Relaxed structures: P63mc CdS(10-10) on Pbam Pb3O4(110)

3 cells of CdS(10-10) on 2 of Pb3O4(110), with [0001] along [001]; the film is strained by +1.7% and −3.6% in the plane and +1.3% along its normal. The learned potential PET-MAD placed the film on the substrate, for up to three pairs of terminations. DFT then relaxed up to 6 Å on each side of the interface, with the rest of the substrate held and the rest of the film rigid, and the same atoms of each slab alone.

The interface (36 Cd, 64 O, 48 Pb and 36 S atoms), relaxed in r2SCAN+rVV10:
184
Lattice="6.878 0 0 0 12.0012 0 0 0 56" pbc="T T F"
O 3.436 10.559 6.766
O 6.875 10.559 6.766
Pb 1.721 3.037 6.902
Pb 5.16 3.037 6.902
Pb 1.718 9.082 6.983
Pb 5.157 9.082 6.983
O 1.721 5.42 7.26
O 5.16 5.42 7.26
O 1.72 1.005 8.23
O 5.159 1.005 8.23
O 0.003 3.388 8.359
O 3.442 3.388 8.359
Pb 0.001 5.602 8.599
Pb 3.44 5.602 8.599
Pb 3.438 11.629 8.591
Pb 6.877 11.629 8.591
O 0 7.763 8.871
O 3.439 7.763 8.871
O 1.717 10.24 9.017
O 5.156 10.24 9.017
O 1.72 5.706 10.051
O 5.159 5.706 10.051
Pb 1.72 2.165 10.38
Pb 5.159 2.165 10.38
Pb 1.719 8.104 10.426
Pb 5.158 8.104 10.426
O 0.001 0.591 10.526
O 3.44 0.591 10.526
O 0 6.723 12.325
O 3.439 6.723 12.325
Pb 1.72 11.207 12.443
Pb 5.159 11.207 12.443
Pb 1.72 5.146 12.53
Pb 5.159 5.146 12.53
O 1.72 1.618 12.824
O 5.159 1.618 12.824
O 1.72 9.086 13.835
O 5.159 9.086 13.835
O 0 11.577 13.989
O 3.439 11.577 13.989
Pb 0 1.723 14.242
Pb 3.439 1.723 14.242
Pb 0 7.724 14.242
Pb 3.439 7.724 14.242
O 0 3.872 14.494
O 3.439 3.872 14.494
O 1.72 6.362 14.649
O 5.159 6.362 14.649
O 1.72 1.829 15.66
O 5.159 1.829 15.66
Pb 1.72 4.242 16.041
Pb 5.159 4.242 16.041
Pb 1.72 10.302 15.954
Pb 5.159 10.302 15.954
O 0 8.726 16.159
O 3.439 8.726 16.159
O 0 2.861 17.931
O 3.439 2.861 17.931
Pb 1.72 7.345 18.05
Pb 5.159 7.345 18.05
Pb 1.72 1.284 18.137
Pb 5.159 1.284 18.137
O 1.72 9.757 18.431
O 5.159 9.757 18.431
O 1.72 5.224 19.442
O 5.159 5.224 19.442
O 0 7.715 19.596
O 3.439 7.715 19.596
Pb 0 3.862 19.849
Pb 3.439 3.862 19.849
Pb 0 9.863 19.849
Pb 3.439 9.863 19.849
O 0 0.009 20.101
O 3.439 0.009 20.101
O 1.72 2.5 20.255
O 5.159 2.5 20.255
O 1.72 9.968 21.266
O 5.159 9.968 21.266
Pb 1.72 0.38 21.647
Pb 5.159 0.38 21.647
Pb 1.72 6.44 21.56
Pb 5.159 6.44 21.56
O 0 4.864 21.766
O 3.439 4.864 21.766
O 6.847 11.069 23.535
Pb 1.745 3.559 23.551
O 3.407 10.919 23.569
Pb 5.221 3.46 23.717
Pb 1.655 9.424 23.702
Pb 5.144 9.406 23.756
O 5.248 5.841 24.039
O 1.694 5.872 24.016
O 1.745 1.312 25.007
O 5.012 1.346 25.128
O 3.45 3.861 25.104
O 0.072 3.797 25.323
Pb 3.474 6.012 25.423
Pb 6.832 0.006 25.468
Pb 3.383 11.901 25.509
Pb 0.027 5.978 25.555
O 3.467 8.186 25.55
O 0.02 8.174 25.816
O 1.641 10.587 25.849
O 5.164 10.589 25.835
O 1.799 6.132 26.819
O 5.141 6.149 26.831
Pb 1.629 2.705 26.894
Pb 1.787 8.57 27.142
O 6.849 1.219 27.196
Pb 4.984 2.42 27.22
Pb 5.153 8.526 27.23
O 3.384 0.684 27.509
Cd 2.646 11.667 29.345
S 0.189 11.218 29.438
S 0.14 3.345 29.647
S 0.108 7.348 29.646
Cd 2.475 3.426 30.319
Cd 2.448 7.533 30.295
Cd 6.34 1.18 30.777
S 3.678 9.617 30.781
S 3.747 1.393 30.902
Cd 6.209 5.344 30.883
Cd 6.257 9.403 30.922
S 3.67 5.479 30.96
S 0.287 1.387 33.21
S 0.283 5.39 33.248
Cd 2.879 9.442 33.22
Cd 2.826 1.379 33.284
S 0.325 9.386 33.273
Cd 2.804 5.406 33.373
S 3.752 3.405 34.53
Cd 6.298 3.393 34.507
S 3.752 7.406 34.53
Cd 6.298 7.394 34.507
S 3.752 11.406 34.53
Cd 6.298 11.394 34.507
S 0.311 3.402 36.879
Cd 2.86 3.397 36.903
S 0.311 7.402 36.879
Cd 2.86 7.397 36.903
S 0.311 11.402 36.879
Cd 2.86 11.398 36.903
Cd 6.298 1.393 38.146
Cd 6.298 5.393 38.146
Cd 6.298 9.394 38.146
S 3.752 1.405 38.169
S 3.752 5.405 38.169
S 3.752 9.406 38.169
S 0.311 1.401 40.518
Cd 2.86 1.397 40.542
S 0.311 5.402 40.518
Cd 2.86 5.397 40.542
S 0.311 9.402 40.518
Cd 2.86 9.398 40.542
S 3.752 3.405 41.809
Cd 6.298 3.393 41.786
S 3.752 7.406 41.809
Cd 6.298 7.394 41.786
S 3.752 11.406 41.809
Cd 6.298 11.394 41.786
S 0.311 3.402 44.158
Cd 2.86 3.397 44.182
S 0.311 7.402 44.158
Cd 2.86 7.397 44.182
S 0.311 11.402 44.158
Cd 2.86 11.398 44.182
Cd 6.235 1.4 45.35
Cd 6.235 5.4 45.35
Cd 6.235 9.4 45.35
S 3.7 1.399 45.487
S 3.7 5.399 45.487
S 3.7 9.4 45.487
S 0.221 1.402 47.751
S 0.221 5.402 47.751
S 0.221 9.403 47.751
Cd 2.808 1.401 47.923
Cd 2.808 5.401 47.923
Cd 2.808 9.401 47.923
Cd 5.783 3.401 48.439
Cd 5.783 7.401 48.439
Cd 5.783 11.402 48.439
S 3.521 3.401 49.236
S 3.521 7.401 49.236
S 3.521 11.401 49.236

The strained slab of P63mc CdS(10-10) alone (36 Cd and 36 S atoms), relaxed in r2SCAN+rVV10:
72
Lattice="6.878 0 0 0 12.0012 0 0 0 33.6" pbc="T T F"
S 0.081 3.401 6.91
S 0.081 7.404 6.91
S 0.081 11.404 6.909
Cd 2.343 3.404 7.706
Cd 2.342 7.405 7.707
Cd 2.343 11.405 7.706
Cd 6.241 1.402 8.219
Cd 6.242 5.402 8.219
Cd 6.242 9.404 8.219
S 3.654 1.405 8.394
S 3.656 5.405 8.394
S 3.656 9.406 8.393
S 0.252 1.396 10.661
S 0.252 5.397 10.662
S 0.251 9.398 10.661
Cd 2.787 1.404 10.793
Cd 2.787 5.404 10.793
Cd 2.787 9.404 10.793
S 3.742 3.406 11.986
Cd 6.289 3.394 11.962
S 3.742 7.406 11.986
Cd 6.289 7.394 11.962
S 3.742 11.406 11.986
Cd 6.289 11.394 11.962
S 0.302 3.402 14.334
S 0.302 7.402 14.334
S 0.302 11.403 14.334
Cd 2.85 3.397 14.358
Cd 2.85 7.398 14.358
Cd 2.85 11.398 14.358
S 3.742 1.405 15.625
Cd 6.289 1.393 15.602
S 3.742 5.406 15.625
Cd 6.289 5.394 15.602
S 3.742 9.406 15.625
Cd 6.289 9.394 15.602
S 0.302 1.402 17.974
Cd 2.85 1.397 17.998
S 0.302 5.402 17.974
Cd 2.85 5.398 17.998
S 0.302 9.403 17.974
Cd 2.85 9.398 17.998
Cd 6.289 3.394 19.241
Cd 6.289 7.394 19.241
Cd 6.289 11.394 19.241
S 3.742 3.406 19.264
S 3.742 7.406 19.264
S 3.742 11.406 19.264
S 0.302 3.402 21.613
Cd 2.85 3.397 21.637
S 0.302 7.402 21.613
Cd 2.85 7.398 21.637
S 0.302 11.403 21.613
Cd 2.85 11.398 21.637
Cd 6.226 1.4 22.805
Cd 6.226 5.401 22.805
Cd 6.226 9.401 22.805
S 3.691 1.399 22.942
S 3.691 5.4 22.942
S 3.691 9.4 22.942
S 0.212 1.402 25.206
S 0.212 5.403 25.206
S 0.212 9.403 25.206
Cd 2.799 1.401 25.378
Cd 2.799 5.401 25.378
Cd 2.799 9.402 25.378
Cd 5.773 3.401 25.895
Cd 5.773 7.402 25.895
Cd 5.773 11.402 25.895
S 3.511 3.401 26.691
S 3.511 7.401 26.691
S 3.511 11.402 26.691
